Relaxed structures from a DFT study of an adlayer of cod on Rh(111)

They can include metastable forms and reference structures, such as a clean host or a free molecule. Learned potentials proposed many of the starting structures, and made any amorphous part.

A slab (C16H24Rh100), relaxed in rev-vdW-DF2 with the first 50 atoms held:
140
Lattice="13.4753 0 0 -6.7377 11.67 0 0 0 27.5" pbc="T T F"
Rh 0 1.556 6
Rh 2.695 1.556 6
Rh 5.39 1.556 6
Rh 8.085 1.556 6
Rh 10.78 1.556 6
Rh -1.347 3.89 6
Rh 1.348 3.89 6
Rh 4.043 3.89 6
Rh 6.738 3.89 6
Rh 9.433 3.89 6
Rh -2.695 6.224 6
Rh 0 6.224 6
Rh 2.695 6.224 6
Rh 5.39 6.224 6
Rh 8.085 6.224 6
Rh -4.043 8.558 6
Rh -1.347 8.558 6
Rh 1.348 8.558 6
Rh 4.043 8.558 6
Rh 6.738 8.558 6
Rh -5.39 10.892 6
Rh -2.695 10.892 6
Rh 0 10.892 6
Rh 2.695 10.892 6
Rh 5.39 10.892 6
Rh 1.348 0.778 8.2
Rh 4.043 0.778 8.2
Rh 6.738 0.778 8.2
Rh 9.433 0.778 8.2
Rh 12.128 0.778 8.2
Rh 0 3.112 8.2
Rh 2.695 3.112 8.2
Rh 5.39 3.112 8.2
Rh 8.085 3.112 8.2
Rh 10.78 3.112 8.2
Rh -1.347 5.446 8.2
Rh 1.348 5.446 8.2
Rh 4.043 5.446 8.2
Rh 6.738 5.446 8.2
Rh 9.433 5.446 8.2
Rh -2.695 7.78 8.2
Rh 0 7.78 8.2
Rh 2.695 7.78 8.2
Rh 5.39 7.78 8.2
Rh 8.085 7.78 8.2
Rh -4.043 10.114 8.2
Rh -1.347 10.114 8.2
Rh 1.348 10.114 8.2
Rh 4.043 10.114 8.2
Rh 6.738 10.114 8.2
Rh 5.397 0 10.347
Rh 0.005 9.341 10.347
Rh 5.384 9.33 10.346
Rh -0.003 0.007 10.35
Rh 2.695 0.006 10.356
Rh 8.098 0.016 10.392
Rh 10.774 0.007 10.369
Rh 1.336 2.349 10.372
Rh 4.041 2.341 10.358
Rh 6.748 2.33 10.369
Rh 9.428 2.315 10.4
Rh 12.114 2.333 10.374
Rh -2.688 4.658 10.359
Rh 0.016 4.667 10.398
Rh 2.67 4.673 10.394
Rh 5.383 4.667 10.361
Rh 8.092 4.661 10.35
Rh -4.034 6.998 10.356
Rh -1.329 6.989 10.374
Rh 1.349 6.997 10.367
Rh 4.022 7 10.374
Rh 6.733 6.998 10.355
Rh -5.389 9.331 10.352
Rh -2.689 9.327 10.354
Rh 2.696 9.35 10.365
Rh -0.021 1.517 12.507
Rh 2.698 1.518 12.511
Rh 5.353 1.548 12.504
Rh -1.371 3.899 12.525
Rh 4.063 3.907 12.515
Rh 6.727 3.93 12.507
Rh 9.448 3.915 12.521
Rh -2.694 6.233 12.524
Rh 5.398 6.238 12.524
Rh 8.092 6.236 12.528
Rh -4.042 8.555 12.525
Rh -1.356 8.554 12.519
Rh 1.346 8.59 12.489
Rh 4.05 8.561 12.516
Rh 6.744 8.552 12.522
Rh -5.384 10.875 12.521
Rh -2.703 10.877 12.523
Rh -0.019 10.865 12.511
Rh 5.42 10.867 12.492
Rh 2.691 6.23 12.64
Rh 2.701 10.902 12.632
Rh 10.763 1.538 12.678
Rh 0.023 6.232 12.659
Rh 8.033 1.586 12.778
Rh 1.344 3.838 12.788
H 6.041 1.416 14.626
C 10.61 0.869 14.718
C 7.138 1.249 14.731
H 2.45 2.243 14.671
H 0.214 2.312 14.702
H 7.164 3.351 14.652
H 4.047 4.051 14.747
C 0.676 6.532 14.682
C 2.166 6.494 14.683
H 0.334 7.583 14.742
C 3.14 11.241 14.682
H 11.694 0.669 14.812
C 7.847 2.478 14.751
C 0.654 3.328 14.786
C 2.071 3.284 14.76
H 9.545 3.741 14.828
H 2.562 7.525 14.761
H 3.863 10.407 14.772
H 0.033 10.843 14.766
H -1.284 4.14 14.868
C 9.108 2.917 15.443
C 3.135 4.139 15.394
C 0.607 11.578 15.388
C -0.345 4.227 15.465
C 1.994 10.985 15.648
C 2.908 5.621 15.684
C -0.093 5.716 15.706
H 1.856 9.893 15.718
C 10.207 1.909 15.756
H 3.907 6.064 15.833
H -1.084 6.183 15.834
H 11.102 2.491 16.019
H 3.438 3.637 16.336
H 0.045 11.595 16.345
H 8.807 3.42 16.386
H -0.59 3.757 16.44
H 9.93 1.368 16.682
H 2.392 5.714 16.66
H 0.42 5.836 16.68
H 2.332 11.3 16.655

A slab (C16H24Rh100), relaxed in rev-vdW-DF2 with the first 50 atoms held:
140
Lattice="13.4753 0 0 -6.7377 11.67 0 0 0 27.5" pbc="T T F"
Rh 0 1.556 6
Rh 2.695 1.556 6
Rh 5.39 1.556 6
Rh 8.085 1.556 6
Rh 10.78 1.556 6
Rh -1.347 3.89 6
Rh 1.348 3.89 6
Rh 4.043 3.89 6
Rh 6.738 3.89 6
Rh 9.433 3.89 6
Rh -2.695 6.224 6
Rh 0 6.224 6
Rh 2.695 6.224 6
Rh 5.39 6.224 6
Rh 8.085 6.224 6
Rh -4.043 8.558 6
Rh -1.347 8.558 6
Rh 1.348 8.558 6
Rh 4.043 8.558 6
Rh 6.738 8.558 6
Rh -5.39 10.892 6
Rh -2.695 10.892 6
Rh 0 10.892 6
Rh 2.695 10.892 6
Rh 5.39 10.892 6
Rh 1.348 0.778 8.2
Rh 4.043 0.778 8.2
Rh 6.738 0.778 8.2
Rh 9.433 0.778 8.2
Rh 12.128 0.778 8.2
Rh 0 3.112 8.2
Rh 2.695 3.112 8.2
Rh 5.39 3.112 8.2
Rh 8.085 3.112 8.2
Rh 10.78 3.112 8.2
Rh -1.347 5.446 8.2
Rh 1.348 5.446 8.2
Rh 4.043 5.446 8.2
Rh 6.738 5.446 8.2
Rh 9.433 5.446 8.2
Rh -2.695 7.78 8.2
Rh 0 7.78 8.2
Rh 2.695 7.78 8.2
Rh 5.39 7.78 8.2
Rh 8.085 7.78 8.2
Rh -4.043 10.114 8.2
Rh -1.347 10.114 8.2
Rh 1.348 10.114 8.2
Rh 4.043 10.114 8.2
Rh 6.738 10.114 8.2
Rh 9.438 2.332 10.346
Rh 2.686 4.666 10.347
Rh 8.086 4.673 10.344
Rh -0.005 9.326 10.348
Rh -1.35 11.668 10.35
Rh 10.802 0.001 10.368
Rh 1.335 2.335 10.357
Rh 4.038 2.333 10.35
Rh 6.737 2.334 10.351
Rh -1.346 2.351 10.366
Rh -2.687 4.672 10.368
Rh -0.014 4.684 10.398
Rh 5.392 4.676 10.354
Rh -4.03 6.992 10.367
Rh -1.34 6.98 10.398
Rh 1.339 6.996 10.368
Rh 4.046 7.01 10.359
Rh 6.746 7.023 10.382
Rh -2.7 9.322 10.362
Rh 2.701 9.336 10.353
Rh 5.412 9.346 10.415
Rh 8.074 9.332 10.37
Rh -4.055 11.664 10.358
Rh 1.357 11.664 10.359
Rh 6.724 11.665 10.384
Rh -0.001 1.566 12.521
Rh 2.708 1.559 12.522
Rh 5.389 1.556 12.522
Rh 8.074 1.554 12.52
Rh 10.771 1.581 12.501
Rh 1.357 3.858 12.516
Rh 4.051 3.881 12.521
Rh 6.731 3.882 12.521
Rh 9.396 3.867 12.495
Rh 2.729 6.209 12.506
Rh 5.392 6.198 12.525
Rh 8.091 6.196 12.501
Rh 4.042 8.525 12.521
Rh -4.025 8.553 12.508
Rh -1.362 8.583 12.518
Rh 1.356 8.592 12.501
Rh -5.376 10.914 12.525
Rh -2.685 10.905 12.519
Rh -0.004 10.903 12.521
Rh 2.674 10.917 12.513
Rh -1.354 3.902 12.653
Rh -2.687 6.204 12.657
Rh 0.05 6.253 12.787
Rh 6.753 8.547 12.804
Rh 5.367 10.895 12.802
H 3.641 8.536 14.532
H -5.008 10.931 14.541
C -1.847 4.284 14.694
C -2.591 5.577 14.698
H 2 6.09 14.655
H 0.874 8.029 14.654
H -4.803 8.397 14.659
C 7.691 8.912 14.724
C 4.415 10.549 14.719
H 3.434 11.069 14.659
H 10.907 3.449 14.779
H 1.223 3.843 14.799
H 9.8 5.371 14.782
C 0.903 5.929 14.759
C 0.191 7.157 14.758
H -1.474 8.457 14.806
H 11.971 0.823 14.914
H 6.875 6.964 14.925
C 6.594 8.027 14.909
C 5.515 11.431 14.904
C 4.224 9.159 15.274
C -5.594 10.304 15.277
C 0.679 4.597 15.422
C -1.075 7.617 15.428
C -0.724 4.053 15.694
C -2.224 6.651 15.712
H -0.613 2.964 15.828
C 5.384 8.303 15.784
C 6.719 11.155 15.787
H -3.119 7.273 15.884
H 0.424 0.462 16.041
H 4.941 7.324 16.032
H 3.49 9.249 16.102
H -4.859 10.214 16.105
H 1.246 4.605 16.376
H -0.783 8.11 16.379
H -1.067 4.434 16.677
H -2.03 6.147 16.679
H 5.747 8.715 16.742
H 6.351 10.739 16.741

A slab (C24H36Rh100), relaxed in rev-vdW-DF2 with the first 50 atoms held:
160
Lattice="13.4753 0 0 -6.7377 11.67 0 0 0 27.5" pbc="T T F"
Rh 0 1.556 6
Rh 2.695 1.556 6
Rh 5.39 1.556 6
Rh 8.085 1.556 6
Rh 10.78 1.556 6
Rh -1.347 3.89 6
Rh 1.348 3.89 6
Rh 4.043 3.89 6
Rh 6.738 3.89 6
Rh 9.433 3.89 6
Rh -2.695 6.224 6
Rh 0 6.224 6
Rh 2.695 6.224 6
Rh 5.39 6.224 6
Rh 8.085 6.224 6
Rh -4.043 8.558 6
Rh -1.347 8.558 6
Rh 1.348 8.558 6
Rh 4.043 8.558 6
Rh 6.738 8.558 6
Rh -5.39 10.892 6
Rh -2.695 10.892 6
Rh 0 10.892 6
Rh 2.695 10.892 6
Rh 5.39 10.892 6
Rh 1.348 0.778 8.2
Rh 4.043 0.778 8.2
Rh 6.738 0.778 8.2
Rh 9.433 0.778 8.2
Rh 12.128 0.778 8.2
Rh 0 3.112 8.2
Rh 2.695 3.112 8.2
Rh 5.39 3.112 8.2
Rh 8.085 3.112 8.2
Rh 10.78 3.112 8.2
Rh -1.347 5.446 8.2
Rh 1.348 5.446 8.2
Rh 4.043 5.446 8.2
Rh 6.738 5.446 8.2
Rh 9.433 5.446 8.2
Rh -2.695 7.78 8.2
Rh 0 7.78 8.2
Rh 2.695 7.78 8.2
Rh 5.39 7.78 8.2
Rh 8.085 7.78 8.2
Rh -4.043 10.114 8.2
Rh -1.347 10.114 8.2
Rh 1.348 10.114 8.2
Rh 4.043 10.114 8.2
Rh 6.738 10.114 8.2
Rh 10.782 0.002 10.344
Rh 4.046 2.331 10.345
Rh 6.735 2.33 10.347
Rh 9.438 2.331 10.347
Rh 8.086 4.673 10.347
Rh -4.044 7.001 10.345
Rh 0.009 0.015 10.361
Rh 1.344 2.339 10.366
Rh -1.331 2.354 10.387
Rh -2.677 4.671 10.365
Rh -0.006 4.657 10.401
Rh 2.68 4.667 10.37
Rh 5.379 4.681 10.368
Rh -1.339 7.016 10.37
Rh 1.349 7.001 10.36
Rh 4.058 7 10.4
Rh 6.712 7.004 10.39
Rh -2.686 9.335 10.364
Rh -0.006 9.348 10.403
Rh 2.705 9.32 10.37
Rh 5.389 9.329 10.364
Rh 8.069 9.335 10.361
Rh -1.334 11.645 10.387
Rh -4.031 11.655 10.358
Rh 1.342 11.652 10.368
Rh 2.72 1.541 12.479
Rh 10.777 1.537 12.505
Rh 5.38 1.568 12.505
Rh 8.103 1.579 12.503
Rh 4.02 3.863 12.501
Rh 6.749 3.866 12.501
Rh 9.409 3.891 12.5
Rh 0.012 6.242 12.522
Rh 2.676 6.223 12.525
Rh 8.104 6.228 12.503
Rh -2.704 6.254 12.5
Rh -4.067 8.543 12.483
Rh 1.358 8.538 12.52
Rh -5.388 10.893 12.501
Rh 2.728 10.886 12.498
Rh 5.391 10.92 12.485
Rh 0.007 1.558 12.624
Rh 6.734 8.563 12.625
Rh -2.694 10.881 12.625
Rh 1.334 3.863 12.686
Rh -1.36 8.581 12.689
Rh 4.075 8.56 12.685
Rh -1.388 3.916 12.809
Rh 5.387 6.172 12.807
Rh 0.045 10.917 12.807
H 1.176 0.972 14.748
H 7.585 1.024 14.671
C 0.474 1.826 14.669
C 1.241 3.106 14.702
H 10.142 3.732 14.673
H 6.515 4.584 14.669
H 4.273 4.654 14.723
H -2.152 5.639 14.724
C 6.271 8.835 14.67
C 4.779 8.858 14.702
C -1.962 9.035 14.707
H -3.785 10.146 14.747
C -2.696 10.335 14.669
H 1.923 10.724 14.715
C 6.88 0.17 14.771
H 5.27 1.533 14.774
H 10.86 1.463 14.753
H 2.322 2.876 14.769
C 11.233 3.541 14.772
C -1.498 4.748 14.812
C 6.136 5.625 14.77
C 4.719 5.666 14.81
H 8.124 6.336 14.751
H -2.695 8.209 14.779
H 4.437 9.909 14.769
H 6.659 9.869 14.75
C 0.824 10.597 14.806
H 0.203 5.984 14.922
H 2.801 6.53 14.915
H 1.042 8.502 14.903
C 5.609 0.673 15.405
C 11.426 2.184 15.396
C 7.217 6.468 15.394
C -0.225 5.141 15.512
C 3.743 6.574 15.508
C 0.536 9.294 15.502
H 3.522 0.442 15.722
H 12.67 0.498 15.737
C -0.663 1.589 15.653
C 7.045 7.967 15.651
H 8.062 8.386 15.732
C -2.341 11.442 15.651
C 0.893 4.133 15.767
C 4.065 8.042 15.769
C -0.894 8.837 15.772
H 1.798 4.72 15.984
H -0.841 7.764 16.006
H 3.109 8.537 15.994
H 7.503 5.979 16.349
H 5.892 1.15 16.367
H 10.86 2.181 16.352
H -0.513 5.59 16.486
H 3.492 6.099 16.48
H 1.08 9.312 16.47
H -0.317 1.917 16.654
H 0.669 3.586 16.704
H 4.658 8.114 16.702
H 6.592 8.104 16.654
H -1.25 9.321 16.702
H -2.244 10.982 16.655

A slab (C24H36Rh100), relaxed in rev-vdW-DF2 with the first 50 atoms held:
160
Lattice="13.4753 0 0 -6.7377 11.67 0 0 0 27.5" pbc="T T F"
Rh 0 1.556 6
Rh 2.695 1.556 6
Rh 5.39 1.556 6
Rh 8.085 1.556 6
Rh 10.78 1.556 6
Rh -1.347 3.89 6
Rh 1.348 3.89 6
Rh 4.043 3.89 6
Rh 6.738 3.89 6
Rh 9.433 3.89 6
Rh -2.695 6.224 6
Rh 0 6.224 6
Rh 2.695 6.224 6
Rh 5.39 6.224 6
Rh 8.085 6.224 6
Rh -4.043 8.558 6
Rh -1.347 8.558 6
Rh 1.348 8.558 6
Rh 4.043 8.558 6
Rh 6.738 8.558 6
Rh -5.39 10.892 6
Rh -2.695 10.892 6
Rh 0 10.892 6
Rh 2.695 10.892 6
Rh 5.39 10.892 6
Rh 1.348 0.778 8.2
Rh 4.043 0.778 8.2
Rh 6.738 0.778 8.2
Rh 9.433 0.778 8.2
Rh 12.128 0.778 8.2
Rh 0 3.112 8.2
Rh 2.695 3.112 8.2
Rh 5.39 3.112 8.2
Rh 8.085 3.112 8.2
Rh 10.78 3.112 8.2
Rh -1.347 5.446 8.2
Rh 1.348 5.446 8.2
Rh 4.043 5.446 8.2
Rh 6.738 5.446 8.2
Rh 9.433 5.446 8.2
Rh -2.695 7.78 8.2
Rh 0 7.78 8.2
Rh 2.695 7.78 8.2
Rh 5.39 7.78 8.2
Rh 8.085 7.78 8.2
Rh -4.043 10.114 8.2
Rh -1.347 10.114 8.2
Rh 1.348 10.114 8.2
Rh 4.043 10.114 8.2
Rh 6.738 10.114 8.2
Rh 8.076 0.004 10.344
Rh 10.779 0.011 10.34
Rh 1.358 2.331 10.348
Rh 1.344 6.997 10.348
Rh 8.083 9.325 10.347
Rh 5.37 0.01 10.417
Rh -1.351 2.345 10.36
Rh 4.064 2.33 10.381
Rh 6.723 2.335 10.367
Rh 9.424 2.348 10.37
Rh -2.673 4.653 10.421
Rh -0.007 4.665 10.361
Rh 2.706 4.671 10.355
Rh 5.395 4.689 10.378
Rh 8.098 4.659 10.351
Rh -4.032 6.984 10.356
Rh -1.367 6.993 10.367
Rh 4.061 7.013 10.416
Rh 6.727 6.998 10.358
Rh -2.696 9.347 10.367
Rh -0.004 9.335 10.36
Rh 2.705 9.332 10.36
Rh 5.374 9.327 10.373
Rh -6.734 11.663 10.357
Rh -4.026 11.666 10.358
Rh 0.003 1.531 12.497
Rh 10.766 1.542 12.508
Rh 2.692 1.567 12.509
Rh 8.096 1.573 12.509
Rh 1.369 3.887 12.497
Rh 4.046 3.89 12.523
Rh 6.74 3.898 12.492
Rh -0.008 6.24 12.503
Rh 2.685 6.192 12.516
Rh 8.068 6.232 12.466
Rh -4.05 8.54 12.49
Rh -1.358 8.54 12.515
Rh 1.329 8.564 12.503
Rh 6.733 8.583 12.507
Rh -5.406 10.886 12.505
Rh 0.001 10.857 12.51
Rh 2.695 10.918 12.484
Rh 5.382 10.906 12.512
Rh 9.438 3.896 12.662
Rh -2.713 6.208 12.673
Rh 5.411 1.54 12.821
Rh -1.307 3.868 12.807
Rh 5.392 6.244 12.839
Rh 4.003 8.578 12.808
Rh -2.719 10.871 12.817
H 7.068 8.751 14.54
H 0.4 10.765 14.521
H 2.333 1.537 14.588
H 2.287 6.281 14.586
H 2.045 8.796 14.633
C 6.369 1.111 14.723
H 7.352 1.624 14.661
H -0.45 2.106 14.663
H 0.623 4.074 14.674
C 9.508 4.482 14.704
C -3.252 5.799 14.699
H 7.295 6.229 14.699
C 6.312 6.728 14.749
C 3.034 8.295 14.721
H -4.642 10.682 14.672
C -3.657 11.187 14.741
H 10.678 1.631 14.796
C -1.154 2.961 14.77
C -0.476 4.207 14.781
H 8.421 4.649 14.815
H -0.205 6.295 14.838
H 9.486 6.619 14.793
C 5.275 1.993 14.934
H -2.856 9.231 14.894
C 4.117 9.202 14.888
C -2.563 10.29 14.899
H 3.82 10.26 14.863
H 5.576 3.045 14.967
H 5.55 4.786 15.022
C 5.232 5.831 14.96
C 2.901 0.899 15.323
C 2.851 6.922 15.319
C 6.495 8.128 15.286
C -0.179 11.385 15.266
C 11.062 2.469 15.43
C -0.733 5.529 15.455
C 9.9 3.415 15.72
C -2.147 6.049 15.717
C 4.083 1.721 15.833
C 4.026 6.099 15.841
C 5.321 8.973 15.782
C -1.344 10.533 15.772
H 9.015 2.779 15.892
H -2.056 7.141 15.85
H -0.909 9.544 15.995
H 5.745 9.965 16.012
H 3.661 2.701 16.113
H 3.6 5.118 16.113
H 2.122 7.03 16.15
H 7.225 8.047 16.12
H 0.557 11.469 16.094
H 2.176 0.801 16.158
H 11.358 1.974 16.379
H -0.179 5.521 16.418
H 10.088 3.922 16.687
H -2.495 5.661 16.695
H 4.962 8.57 16.746
H -1.693 10.929 16.742
H 4.458 1.282 16.774
H 4.39 6.536 16.788

A slab (C24H36Rh100), relaxed in rev-vdW-DF2 with the first 50 atoms held:
160
Lattice="13.4753 0 0 -6.7377 11.67 0 0 0 27.5" pbc="T T F"
Rh 0 1.556 6
Rh 2.695 1.556 6
Rh 5.39 1.556 6
Rh 8.085 1.556 6
Rh 10.78 1.556 6
Rh -1.347 3.89 6
Rh 1.348 3.89 6
Rh 4.043 3.89 6
Rh 6.738 3.89 6
Rh 9.433 3.89 6
Rh -2.695 6.224 6
Rh 0 6.224 6
Rh 2.695 6.224 6
Rh 5.39 6.224 6
Rh 8.085 6.224 6
Rh -4.043 8.558 6
Rh -1.347 8.558 6
Rh 1.348 8.558 6
Rh 4.043 8.558 6
Rh 6.738 8.558 6
Rh -5.39 10.892 6
Rh -2.695 10.892 6
Rh 0 10.892 6
Rh 2.695 10.892 6
Rh 5.39 10.892 6
Rh 1.348 0.778 8.2
Rh 4.043 0.778 8.2
Rh 6.738 0.778 8.2
Rh 9.433 0.778 8.2
Rh 12.128 0.778 8.2
Rh 0 3.112 8.2
Rh 2.695 3.112 8.2
Rh 5.39 3.112 8.2
Rh 8.085 3.112 8.2
Rh 10.78 3.112 8.2
Rh -1.347 5.446 8.2
Rh 1.348 5.446 8.2
Rh 4.043 5.446 8.2
Rh 6.738 5.446 8.2
Rh 9.433 5.446 8.2
Rh -2.695 7.78 8.2
Rh 0 7.78 8.2
Rh 2.695 7.78 8.2
Rh 5.39 7.78 8.2
Rh 8.085 7.78 8.2
Rh -4.043 10.114 8.2
Rh -1.347 10.114 8.2
Rh 1.348 10.114 8.2
Rh 4.043 10.114 8.2
Rh 6.738 10.114 8.2
Rh 10.784 0.004 10.348
Rh 1.357 2.33 10.347
Rh -4.027 6.992 10.348
Rh 1.345 6.995 10.349
Rh 5.368 0.012 10.419
Rh 8.081 0.006 10.353
Rh -1.35 2.344 10.359
Rh 4.061 2.329 10.376
Rh 6.724 2.339 10.367
Rh 9.428 2.349 10.371
Rh -2.671 4.654 10.42
Rh -0.008 4.665 10.362
Rh 2.706 4.669 10.353
Rh 5.396 4.688 10.365
Rh 8.101 4.66 10.35
Rh -1.363 6.997 10.368
Rh 4.056 7.019 10.392
Rh 6.737 7.002 10.361
Rh -2.703 9.35 10.375
Rh -0.007 9.34 10.36
Rh 2.702 9.331 10.361
Rh 5.383 9.315 10.394
Rh 8.074 9.319 10.365
Rh -6.732 11.659 10.355
Rh -4.03 11.662 10.361
Rh 0.008 1.537 12.492
Rh 10.767 1.547 12.508
Rh 2.695 1.57 12.509
Rh 8.097 1.581 12.511
Rh 1.372 3.892 12.497
Rh 4.048 3.9 12.517
Rh 6.74 3.916 12.496
Rh 0 6.242 12.51
Rh 2.689 6.199 12.51
Rh 8.082 6.228 12.452
Rh -4.055 8.541 12.496
Rh -1.358 8.548 12.52
Rh 1.316 8.552 12.501
Rh -5.407 10.881 12.508
Rh -0.001 10.864 12.514
Rh 2.685 10.919 12.494
Rh 5.404 10.911 12.509
Rh 9.44 3.907 12.67
Rh -2.7 6.216 12.66
Rh 5.385 6.243 12.655
Rh 6.718 8.547 12.663
Rh 5.414 1.56 12.813
Rh -1.306 3.866 12.806
Rh 3.988 8.589 12.799
Rh -2.712 10.882 12.823
H 2.31 1.594 14.555
H 0.389 10.871 14.554
C 6.354 1.21 14.729
H 7.337 1.723 14.658
H -0.502 2.097 14.673
H 0.634 4.03 14.669
C 9.519 4.557 14.701
C -3.203 5.852 14.695
C 5.857 6.628 14.696
C 6.608 7.921 14.702
H 2.022 8.438 14.652
H 3.153 10.372 14.654
H -4.64 10.74 14.673
C -3.657 11.251 14.738
H 10.628 1.68 14.827
C -1.179 2.972 14.779
C -0.461 4.196 14.776
H 8.438 4.769 14.801
H 6.575 5.791 14.791
H 2.791 6.191 14.813
H -0.138 6.28 14.804
H 9.556 6.688 14.798
H 7.69 7.712 14.795
C 3.117 8.273 14.762
C 3.834 9.499 14.765
H 5.491 10.801 14.834
C 5.258 2.099 14.913
H 5.541 3.161 14.918
H -2.845 9.301 14.936
C -2.561 10.363 14.922
C 2.891 0.973 15.296
C -0.192 11.493 15.294
C 11.027 2.518 15.449
C -0.681 5.532 15.433
C 3.336 6.944 15.434
C 5.094 9.957 15.449
C 9.879 3.488 15.724
C -2.083 6.078 15.702
C 4.739 6.399 15.704
C 6.248 8.992 15.723
C 4.056 1.827 15.799
H 4.628 5.309 15.837
H -1.97 7.168 15.834
C -1.355 10.638 15.802
H 8.981 2.869 15.894
H 7.144 9.615 15.888
H 2.164 0.88 16.131
H 3.614 2.806 16.05
H -0.91 9.659 16.051
H 0.537 11.589 16.127
H 11.315 2.034 16.407
H -0.117 5.525 16.39
H 2.774 6.961 16.392
H 4.796 10.432 16.407
H 10.069 3.997 16.69
H -2.431 5.697 16.683
H 5.086 6.782 16.684
H 6.064 8.485 16.691
H 4.426 1.415 16.755
H -1.721 11.049 16.759

A slab (C24H36Rh100), relaxed in rev-vdW-DF2 with the first 50 atoms held:
160
Lattice="13.4753 0 0 -6.7377 11.67 0 0 0 27.5" pbc="T T F"
Rh 0 1.556 6
Rh 2.695 1.556 6
Rh 5.39 1.556 6
Rh 8.085 1.556 6
Rh 10.78 1.556 6
Rh -1.347 3.89 6
Rh 1.348 3.89 6
Rh 4.043 3.89 6
Rh 6.738 3.89 6
Rh 9.433 3.89 6
Rh -2.695 6.224 6
Rh 0 6.224 6
Rh 2.695 6.224 6
Rh 5.39 6.224 6
Rh 8.085 6.224 6
Rh -4.043 8.558 6
Rh -1.347 8.558 6
Rh 1.348 8.558 6
Rh 4.043 8.558 6
Rh 6.738 8.558 6
Rh -5.39 10.892 6
Rh -2.695 10.892 6
Rh 0 10.892 6
Rh 2.695 10.892 6
Rh 5.39 10.892 6
Rh 1.348 0.778 8.2
Rh 4.043 0.778 8.2
Rh 6.738 0.778 8.2
Rh 9.433 0.778 8.2
Rh 12.128 0.778 8.2
Rh 0 3.112 8.2
Rh 2.695 3.112 8.2
Rh 5.39 3.112 8.2
Rh 8.085 3.112 8.2
Rh 10.78 3.112 8.2
Rh -1.347 5.446 8.2
Rh 1.348 5.446 8.2
Rh 4.043 5.446 8.2
Rh 6.738 5.446 8.2
Rh 9.433 5.446 8.2
Rh -2.695 7.78 8.2
Rh 0 7.78 8.2
Rh 2.695 7.78 8.2
Rh 5.39 7.78 8.2
Rh 8.085 7.78 8.2
Rh -4.043 10.114 8.2
Rh -1.347 10.114 8.2
Rh 1.348 10.114 8.2
Rh 4.043 10.114 8.2
Rh 6.738 10.114 8.2
Rh 8.076 0.004 10.345
Rh 10.779 0.011 10.339
Rh 1.358 2.331 10.349
Rh 1.345 6.997 10.349
Rh 8.082 9.327 10.345
Rh 5.37 0.009 10.418
Rh -1.352 2.347 10.358
Rh 4.065 2.33 10.382
Rh 6.723 2.335 10.367
Rh 9.423 2.348 10.37
Rh -2.675 4.651 10.414
Rh -0.007 4.664 10.363
Rh 2.707 4.671 10.353
Rh 5.395 4.689 10.379
Rh 8.097 4.659 10.352
Rh -4.032 6.985 10.356
Rh -1.364 6.992 10.368
Rh 4.061 7.013 10.417
Rh 6.727 6.997 10.358
Rh -2.695 9.347 10.369
Rh -0.003 9.335 10.359
Rh 2.705 9.332 10.36
Rh 5.374 9.327 10.373
Rh -6.734 11.666 10.361
Rh -4.026 11.666 10.358
Rh -0.001 1.533 12.503
Rh 10.763 1.542 12.504
Rh 2.694 1.568 12.509
Rh 8.096 1.573 12.511
Rh 1.371 3.89 12.494
Rh 4.047 3.889 12.524
Rh 6.742 3.898 12.494
Rh -0.004 6.237 12.51
Rh 2.683 6.193 12.516
Rh 8.068 6.231 12.468
Rh -4.05 8.542 12.489
Rh -1.355 8.539 12.516
Rh 1.329 8.562 12.504
Rh 6.734 8.582 12.507
Rh -5.406 10.886 12.505
Rh 0.001 10.856 12.51
Rh 2.695 10.918 12.484
Rh 5.381 10.904 12.511
Rh -2.709 6.201 12.644
Rh 9.439 3.893 12.676
Rh 5.412 1.54 12.822
Rh -1.306 3.886 12.81
Rh 5.39 6.243 12.839
Rh 4.003 8.577 12.809
Rh -2.719 10.87 12.819
H 7.071 8.735 14.545
H 0.391 10.753 14.522
H 2.341 1.553 14.583
H -0.408 2.026 14.567
H 2.261 6.297 14.595
H 2.045 8.807 14.632
C 6.372 1.104 14.724
H 7.358 1.614 14.662
C -1.125 2.876 14.686
H 0.607 4.093 14.696
C 9.57 4.473 14.727
C -3.219 5.795 14.672
H 7.285 6.209 14.705
H 9.51 6.611 14.746
C 3.032 8.3 14.72
H -4.649 10.697 14.671
C -3.661 11.197 14.74
H 10.641 1.597 14.768
C -0.494 4.145 14.812
C 6.306 6.715 14.753
C 5.283 1.993 14.935
H 8.483 4.623 14.859
H -2.873 9.237 14.904
C 4.12 9.2 14.888
C -2.573 10.295 14.903
H 3.83 10.26 14.861
H 5.591 3.042 14.969
H 5.527 4.779 15.017
C 5.218 5.826 14.958
H -1.651 7.122 15.202
C 2.904 0.911 15.319
C 2.841 6.931 15.322
C 6.494 8.115 15.29
C -0.183 11.378 15.267
C 11.103 2.406 15.387
C -2.062 6.172 15.586
C 10.013 3.42 15.744
C 4.088 1.728 15.832
C -0.885 5.205 15.827
C 4.012 6.098 15.838
C 5.322 8.963 15.784
C -1.353 10.534 15.775
H 9.12 2.828 16.012
H 0.007 5.827 16.004
H -0.923 9.543 16.003
H 5.75 9.953 16.017
H 3.67 2.71 16.11
H 3.581 5.118 16.106
H 7.221 8.031 16.126
H 0.555 11.459 16.094
H 2.175 0.818 16.153
H 2.122 7.05 16.161
H 11.416 1.886 16.319
H -2.492 6.418 16.581
H 10.302 3.951 16.672
H 4.958 8.561 16.746
H -1.7 10.935 16.744
H 4.458 1.288 16.775
H -1.059 4.663 16.775
H 4.379 6.527 16.788
